Relaxed structures: amorphous Si94Y6 oxynitride with 50% N

A learned potential made each cell by melting and quenching, and DFT then relaxed it at 0 K.

A cell of the glass, with its volume free (N30O30Si36Y2), relaxed in r2SCAN+rVV10:
98
Lattice="10.4851 0 0 0 10.4851 0 0 0 10.4851" pbc="T T T"
Si 3.261 8.287 0.145
Si 4.015 0.978 0.178
Si 5.622 3.446 0.209
N 4.913 7.603 0.275
N 10.361 6.177 0.494
N 4.05 3.813 0.742
O 0.23 1.041 0.873
N 6.567 9.333 1.038
N 1.327 3.667 1.129
Si 8.107 10.017 1.223
O 6.786 3.927 1.294
N 9.291 8.839 1.341
O 2.41 8.556 1.433
N 7.474 6.641 1.499
Si 9.191 7.122 1.459
Si 6.132 7.743 1.542
O 3.686 1.047 1.78
Si 0.443 2.362 1.785
O 9.482 2.728 2.35
Si 7.148 5.154 2.32
N 8.329 0.072 2.825
Y 2.732 4.092 3.013
Y 1.628 7.383 2.961
O 1.394 1.968 3.064
N 9.787 7.308 3.087
O 5.502 7.768 3.065
Si 9.501 9.147 3.138
O 3.438 6.114 3.171
Si 4.213 1.002 3.294
O 5.818 5.211 3.272
O 5.711 0.43 3.434
N 8.483 4.965 3.404
O 0.508 9.893 3.373
Si 8.752 3.33 3.638
O 0.807 5.273 3.689
Si 7.226 0.887 3.818
O 7.362 2.511 3.803
O 4.403 2.596 3.819
Si 4.895 6.438 3.785
Si 1.363 0.617 4.03
Si 9.809 5.91 4.124
N 2.999 0.341 4.308
O 9.004 8.892 4.723
O 9.76 3.297 4.876
O 1.689 7.917 4.94
O 0.735 1.219 5.401
N 7.541 0.522 5.461
Si 4.653 2.872 5.476
O 3.51 4.128 5.468
N 4.885 6.525 5.5
O 4.454 9.284 5.605
N 9.854 6.376 5.842
Si 7.96 9.391 5.76
Si 3.578 0.113 5.947
Si 0.062 2.548 6.035
O 4.617 1.395 6.079
Si 0.871 7.299 6.146
Si 5.11 8.024 6.309
Si 4.546 5.096 6.422
N 6.768 8.414 6.448
N 5.661 3.786 6.48
O 1.002 3.589 6.828
Si 8.136 1.088 6.944
O 9.454 1.955 7.025
N 1.999 6.249 6.974
O 0.524 8.651 7.018
N 2.631 0.156 7.283
N 8.064 4.624 7.319
Si 8.957 5.965 7.394
N 8.676 9.856 7.425
O 4.326 7.907 7.746
Si 6.838 3.671 7.801
Si 1.195 4.921 7.767
N 7.123 1.874 8.033
O 4.143 5.435 7.963
Si 7.454 8.661 8
Si 3.175 6.781 8.109
Si 10.298 9.52 8.143
O 8.175 7.256 8.286
N 10.369 5.854 8.416
Si 2.029 0.857 8.576
N 0.352 0.544 8.806
N 6.503 9.714 8.946
O 6.11 3.991 9.24
N 1.736 4.462 9.319
Si 6.794 0.936 9.387
O 10.272 8.493 9.405
N 2.304 7.355 9.487
Si 0.512 7.033 9.576
N 2.78 1.824 9.767
N 9.729 3.145 9.934
Si 9.923 1.523 9.997
N 3.95 9.852 10.115
Si 5.496 9.14 10.193
O 8.316 0.681 10.331
Si 0.237 4.438 10.337
N 5.627 1.629 10.423
Si 2.638 3.474 10.388

A cell of the glass, with its volume free (N30O30Si36Y2), relaxed in r2SCAN+rVV10:
98
Lattice="10.7655 0 0 0 10.7655 0 0 0 10.7655" pbc="T T T"
Si 9.163 2.904 0.008
Si 5.548 0.597 0.158
O 2.086 0.725 0.205
N 6.696 4.561 0.304
Si 5.514 5.85 0.327
O 1.583 5.025 0.52
O 4.081 5.192 0.737
Si 8.466 0.783 0.782
Si 2.744 6.093 0.787
N 10.043 4.036 0.866
O 5.01 10.013 0.911
Si 0.658 0.88 0.967
Si 6.082 8.786 1.112
N 5.485 1.921 1.17
N 8.082 2.387 1.174
Si 6.62 3.198 1.301
N 5.575 7.178 1.423
O 0.419 10.087 1.539
N 0.9 2.208 2.113
O 8.801 0.066 2.183
O 2.537 6.868 2.21
Si 10.398 3.418 2.487
N 9.998 7.661 2.842
Si 0.13 9 2.758
N 6.657 8.973 2.799
Si 5.149 2.067 2.855
N 6.154 3.513 2.919
O 7.852 5.819 2.909
O 3.605 2.465 2.952
Si 5.684 7.525 3.119
Si 2.086 2.262 3.363
Si 2.796 7.747 3.548
O 5.53 0.69 3.648
Si 9.168 0.694 3.643
N 10.128 4.732 3.608
Si 9.312 6.333 3.563
O 4.305 8.406 3.555
Si 6.783 4.856 3.75
N 1.644 8.995 3.681
N 9.606 2.322 3.77
O 10.434 10.379 3.982
O 2.091 0.832 4.121
N 5.633 6.111 4.109
Si 6.567 10.218 4.067
O 1.654 3.434 4.393
O 7.903 0.336 4.508
Si 1.227 10.359 4.614
Si 9.327 3.684 4.757
N 3.056 6.901 5.022
N 7.697 4.193 5.063
Si 4.42 5.775 5.306
N 8.935 6.553 5.345
N 6.342 9.4 5.526
N 4.015 4.228 5.563
Si 2.438 3.86 5.811
O 0.633 7.723 5.771
Y 4.312 8.83 6.201
O 1.099 10.679 6.222
Si 8.272 5.249 6.279
Si 1.94 6.881 6.33
Si 9.852 7.649 6.307
O 3.669 0.078 6.473
N 9.676 4.155 6.615
N 1.53 5.207 6.57
N 9.149 9.136 6.555
O 2.19 2.458 6.663
O 5.071 6.542 6.653
Si 7.467 9.269 6.78
Si 2.368 0.88 6.877
Si 0.141 5.204 7.514
N 2.724 7.724 7.55
O 9.891 1.707 7.744
N 7.382 5.37 7.701
O 6.739 8.047 7.703
N 10.165 6.749 7.81
Si 6.15 6.556 7.864
Si 9.636 3.203 8.141
O 7.361 10.328 8.076
Y 10.314 10.453 8.124
O 1.973 0.662 8.463
N 0.099 4.243 8.938
Si 2.4 8.149 9.109
O 0.81 8.601 9.228
N 8.368 3.451 9.304
Si 10.171 7.678 9.317
Si 7.135 4.732 9.361
N 5.801 5.994 9.406
N 9.161 8.982 9.528
O 3.252 9.454 9.544
Si 7.615 9.593 9.549
Si 2.977 0.261 9.706
O 4.478 0.889 9.701
O 2.718 7.106 10.304
O 10.343 6.506 10.434
O 6.692 8.534 10.379
Si 0.16 4.984 10.541
N 7.234 0.209 10.562
N 9.988 1.261 10.76

A cell of the glass, with its volume free (N31O30Si36Y3), relaxed in r2SCAN+rVV10:
100
Lattice="10.6639 0 0 0 10.6639 0 0 0 10.6639" pbc="T T T"
N 9.119 8.371 0.207
N 7.309 6.295 0.353
Si 5.647 5.819 0.641
N 8.161 2.885 0.685
N 1.193 8.727 0.659
Si 2.2 10.096 0.926
O 3.684 9.568 1.197
Y 2.965 4.373 1.267
Si 8.283 7.314 1.286
Si 5.157 8.893 1.265
Si 10.366 8.566 1.401
N 5.435 4.424 1.585
N 5.053 7.215 1.572
Si 8.801 2.931 2.143
N 1.674 0.337 2.309
N 9.801 7.188 2.337
O 5.823 9.863 2.383
O 7.535 8.073 2.534
N 9.801 9.756 2.528
O 1.13 4.255 2.581
N 10.161 2.124 2.793
O 3.217 5.848 2.913
Si -0.001 0.47 3.004
Si 6.288 4.33 3.012
Si 4.631 6.647 3.179
O 4.333 1.09 3.323
N 8.032 3.935 3.286
Si 8.929 8.426 3.368
Si 2.727 0.91 3.544
Si 5.668 0.147 3.638
Si 0.642 3.15 3.671
Y 1.153 6.206 3.813
N 5.96 5.823 3.931
O 7.162 0.669 4.01
O 2.041 2.302 4.027
O 4.125 7.883 4.137
O 1.278 8.307 4.08
O 5.697 3.426 4.295
N 0.271 0.324 4.672
O 2.768 10.269 4.683
N 10.373 3.957 4.938
O 8.796 8.359 4.919
Si 8.62 3.736 4.952
Si 1.161 9.547 5.048
O 5.313 9.982 4.999
Si 3.979 9.129 5.111
Si 5.964 4.744 5.302
O 8.67 2.184 5.366
Si 7.672 0.955 5.555
N 2.107 4.853 5.598
O 10.638 6.327 5.899
N 7.463 4.354 6.159
Si 0.547 4.836 6.224
Si 10.428 0.293 6.347
O 6.272 1.349 6.279
O 4.828 5.088 6.327
O 8.753 0.019 6.36
O 3.389 8.85 6.548
N 0.604 9.469 6.617
Si 3.262 5.042 6.761
Y 9.65 7.925 6.859
N 0.395 1.412 7.514
Si 5.51 1.402 7.703
N 3.116 6.419 7.719
Si 7.272 3.681 7.844
N 0.205 4.402 7.892
Si 3.808 7.976 7.854
O 3.256 3.908 7.952
N 5.45 8.073 7.995
O 3.95 1.078 8.137
N 5.709 3.006 8.212
N 8.143 6.754 8.208
Si 10.27 2.791 8.252
Si 6.993 7.933 8.288
N 8.549 2.658 8.377
O 6.292 0.234 8.475
O 8.069 9.179 8.454
O 0.335 7.193 8.838
Si 4.444 3.869 9.063
O 7.119 4.658 9.123
Si 0.713 0.743 9.177
Si 0.38 5.542 9.272
N 2.862 8.173 9.345
N 10.66 9.845 9.27
Si 3.023 6.326 9.429
Si 8.139 5.798 9.581
Si 1.156 8.473 9.57
Si 8.999 9.633 9.745
Si 3.712 1.227 9.765
N 10.499 2.06 9.863
N 4.492 5.428 9.986
Si 6.433 0.036 10.066
N 2.23 0.453 10.118
Si 8.754 2.004 10.076
O 9.634 5.329 10.063
O 3.675 2.846 10.17
N 1.787 5.463 10.215
N 8.132 0.374 10.293
O 5.094 0.851 10.59
O 6.118 9.181 10.618

A cell of the glass, with its volume free (N30O30Si36Y2), relaxed in r2SCAN+rVV10:
98
Lattice="10.509 0 0 0 10.509 0 0 0 10.509" pbc="T T T"
N 0.748 2.815 0.152
O 8.419 3.238 0.229
Si 5.118 4.083 0.269
Y 9.764 9.004 0.321
O 9.191 0.889 0.628
O 4.909 5.64 0.61
N 7.659 5.821 0.58
Si 6.179 6.663 0.617
N 3.135 7.722 0.567
O 10.201 6.855 0.693
N 2.968 1.177 0.892
Si 7.62 0.876 1.207
Y 1.176 5.013 1.239
N 4.861 9.734 1.275
Si 1.577 2.021 1.52
O 5.69 3.322 1.549
Si 9.034 6.177 1.634
O 7.563 9.804 1.698
Si 3.636 0.119 2.082
O 0.714 0.759 2.11
O 9.796 4.856 2.139
N 6.06 7.457 2.104
Si 6.162 9.14 2.25
Si 2.864 7.749 2.335
O 2.315 9.356 2.342
O 7.292 1.821 2.433
N 1.742 3.272 2.591
O 0.007 8.72 2.582
N 8.457 7.181 2.968
Si 6.548 3.242 3.07
O 6.697 4.966 3.076
N 2.043 6.321 3.072
Si 0.906 10.004 3.113
Si 6.865 6.535 3.329
N 3.802 0.48 3.641
N 3.867 7.731 3.777
Si 9.399 8.352 3.896
O 6.05 9.42 3.861
O 9.483 10.159 3.987
O 5.337 2.824 4.123
Si 1.259 3.115 4.194
O 7.815 3.259 4.294
O 10.485 2.149 4.477
Si 0.975 6.106 4.469
Si 3.288 6.277 4.473
O 0.589 4.562 4.638
O 4.076 4.908 4.644
O 0.007 7.327 4.599
Si 5.158 8.35 4.717
N 1.308 10.44 4.763
N 6.134 6.951 4.85
Si 2.89 0.727 4.982
Si 10.235 0.66 5.047
N 2.63 2.515 5.144
Si 4.2 3.342 5.14
O 8.324 5.861 5.483
O 8.691 8.444 5.458
Si 8.032 4.157 5.564
N 2.148 6.319 5.78
Si 6.726 6.222 6.245
O 4.627 8.516 6.246
O 9.401 0.812 6.429
N 6.633 4.569 6.546
Si 8.93 7.211 6.463
N 3.63 0.383 6.578
N 9.208 3.592 6.617
N 4.556 3.12 6.854
N 10.241 6.39 7.16
Si 8.874 2.063 7.346
Si 1.443 6.056 7.345
N 7.418 7.24 7.421
Si 3.686 1.805 7.518
Si 4.443 9.616 7.46
Si 6.06 3.442 7.706
Si 9.846 4.776 7.686
N 7.185 2.03 7.778
N 6.097 9.836 8.047
N 0.983 4.449 8.094
N 2.383 1.998 8.614
O 2.147 6.866 8.552
Si 6.996 8.446 8.633
N 9.943 2.143 8.69
Si 6.326 0.87 8.778
N 4.735 1.473 8.906
Si 1.012 2.893 8.853
O 8.81 4.942 8.885
N 3.665 9.081 8.943
O 8.384 8.944 9.243
N 6.173 4.099 9.361
Si 2.302 8.177 9.529
O 0.987 9.031 9.696
N 5.942 7.841 9.914
Si 3.481 1.92 9.965
Si 7.737 4.52 9.992
O 6.814 0.919 10.32
Si 9.638 2.259 10.357
O 3.639 3.522 10.391
Si 4.511 8.678 10.409

A cell of the glass, with its volume free (N30O30Si36Y2), relaxed in r2SCAN+rVV10:
98
Lattice="10.4062 0 0 0 10.4062 0 0 0 10.4062" pbc="T T T"
O 7.936 7.253 0.261
N 3.84 2.058 0.398
O 0.825 6.186 0.378
N 2.884 4.708 0.631
Si 3.978 8.779 0.612
O 4.04 7.053 0.668
O 0.07 3.75 0.915
O 6.431 1.738 0.973
N 8.131 9.834 1.296
Si 3.425 3.292 1.515
Si 7.789 6.538 1.815
Si 7.389 0.872 1.895
Si 0.426 6.549 2.01
N 2.033 2.558 2.27
O 6.752 5.324 2.336
N 9.281 6.37 2.4
N 1.528 7.738 2.381
N 3.873 9.084 2.35
Si 0.709 3.593 2.473
O 6.854 7.718 2.536
O 4.257 4.092 2.625
O 8.373 1.849 2.712
Y 3.265 6.11 2.686
O 1.206 5.147 2.751
Si 7.634 9.086 2.768
N 6.579 10.374 3.114
Si 2.326 8.875 3.257
N 4.284 1.224 3.415
Si 4.962 10.055 3.381
O 1.872 0.046 3.527
Si 2.577 1.524 3.545
O 10.258 3.067 3.69
O 8.823 8.905 3.802
Si 6.219 5.274 3.89
O 5.006 6.454 4.122
Si 9.074 2.038 4.16
Si 4.646 2.41 4.638
N 5.807 3.712 4.565
N 2.877 7.983 4.758
N 2.866 2.573 4.908
N 5.189 9.197 4.963
N 9.648 0.729 5.123
O 0.618 8.857 5.096
Si 9.533 9.413 5.13
N 7.401 5.559 5.155
Si 4.486 7.628 5.24
N 8.362 2.763 5.533
Si 7.088 3.865 5.731
N 5.168 1.516 6.039
Si 1.813 8.448 6.063
O 2.303 4.943 6.233
Si 5.669 10.309 6.193
Si 2.253 3.299 6.31
Si 8.188 6.579 6.317
N 8.786 8.28 6.425
O 7.263 10.385 6.457
Si 9.515 1.778 6.628
N 0.579 2.964 6.698
N 4.391 6.727 6.773
O 9.441 5.601 6.868
O 2.34 9.699 7.009
Si 2.746 6.178 7.185
N 1.492 7.271 7.171
N 6.335 3.783 7.281
Si 5.068 2.518 7.439
O 3.55 3.155 7.401
Si 9.977 4.14 7.482
Si 8.29 9.619 7.475
O 7.122 6.549 7.586
O 5.109 9.642 7.573
N 9.56 0.361 7.703
N 8.841 2.906 8.02
Si 5.579 6.447 8.043
O 3.594 0.938 8.597
Si 7.204 3.132 8.63
Si 2.593 10.015 8.577
O 2.68 5.842 8.824
Y 0.031 7.046 8.84
N 5.931 1.962 8.861
N 7.469 9.338 8.938
Si 5.806 9.217 8.969
N 10.322 4.636 9.082
O 5.394 7.675 9.083
O 5.113 5.307 9.178
Si 10.194 0.295 9.332
N 1.444 0.548 9.422
O 1.771 3.155 9.468
Si 2.583 1.803 9.639
O 2.939 8.84 9.694
N 9.929 9.04 9.736
Si 9.413 3.224 9.846
Si 3.791 5.747 10.038
O 7.833 3.727 10.059
O 9.577 1.604 10.183
Si 1.257 4.584 10.223
Si 5.284 1.278 10.322
Si 8.366 8.844 10.345
N 5.174 9.911 10.398

A cell of the glass, with its volume free (N31O32Si37Y3), relaxed in r2SCAN+rVV10:
103
Lattice="10.7954 0 0 0 10.7954 0 0 0 10.7954" pbc="T T T"
O 9.459 4.733 0.145
N 10.011 10.105 0.066
N 4.297 4.316 0.152
N 7.77 7.945 0.177
N 1.408 4.403 0.309
Si 1.959 9.501 0.253
O 6.879 4.668 0.545
O 6.108 0.945 0.646
Y 7.868 10.203 0.659
Si 4.69 8.634 0.95
O 3.397 9.597 1.018
N 2.915 2.173 1.337
Si 8.321 4.67 1.306
O 4.289 7.06 1.303
Si 8.491 7.4 1.541
Si 4.099 3.569 1.628
N 1.062 9.026 1.69
Si 10.346 9.857 1.707
Si 1.595 3.583 1.79
O 8.533 3.16 1.929
Si 5.855 1.351 2.225
O 9.164 8.766 2.2
O 5.441 2.938 2.308
N 8.563 5.991 2.306
N 5.611 8.722 2.421
N 9.708 0.543 2.5
O 2.93 4.33 2.523
Si 9.716 2.357 2.745
N 4.552 0.443 2.81
Si 3.014 1.106 2.907
N 0.402 3.164 2.86
Si 4.616 7.388 2.918
N 6.986 0.279 3.03
Si 1.9 9.031 3.221
O 3.205 8.041 3.459
Si 5.603 10.043 3.47
N 1.954 10.728 3.566
Si 8.525 0.477 3.784
O 5.42 6.326 3.773
N 2.869 2.124 4.319
N 8.819 2.1 4.288
O 0.909 8.373 4.325
O 8.72 9.969 4.716
O 7.257 4.529 4.781
O 5.644 1.816 4.886
O 4.607 4.267 4.862
O 5.332 9.347 4.916
Si 5.835 5.316 4.994
Si 4.267 2.718 5.143
Si 1.999 0.668 5.22
Y 1.011 3.847 5.181
Si 8.237 3.32 5.405
O 0.606 6.04 5.659
Si 0.741 7.631 5.731
O 3.306 10.636 5.802
N 0.318 10.667 5.92
O 9.651 3.962 5.975
Si 9.687 9.746 6.008
O 10.026 8.12 6.246
Si 4.659 9.93 6.305
O 5.783 6.224 6.358
Si 5.918 1.674 6.543
N 1.635 1.841 6.589
N 7.279 2.697 6.745
N 4.354 2.373 6.848
O 2.409 4.213 6.756
N 5.997 0.006 6.937
O 1.731 8.021 6.983
O 8.734 10.152 7.242
Si 0.732 0.652 7.374
Y 9.93 5.767 7.404
Si 2.825 2.832 7.473
O 4.073 8.974 7.507
N 7.836 5.321 7.775
Si 6.594 6.505 7.771
Si 7.25 9.951 7.875
Si 2.516 9.034 8.012
Si 7.359 3.724 8.133
N 6.989 8.214 8.107
O 1.871 10.491 8.067
N 10.503 1.137 8.602
O 10.665 3.977 8.838
O 5.957 3.767 8.965
O 8.339 2.906 9.138
N 2.881 5.759 9.088
N 2.664 2.809 9.233
N 7.139 0.012 9.327
Si 9.882 2.586 9.252
N 5.871 6.376 9.386
Si 1.752 6.855 9.414
N 0.139 6.488 9.476
N 2.181 8.485 9.636
O 4.194 0.734 9.789
Si 6.579 7.892 9.788
Si 5.635 0.072 10.046
Si 2.824 4.401 10
Si 0.015 0.602 10.227
Si 5.756 4.855 10.187
Si 0.046 4.977 10.218
Si 2.875 1.513 10.36
N 5.482 9.142 10.375
N 1.655 0.347 10.612
O 10.285 2.093 10.785
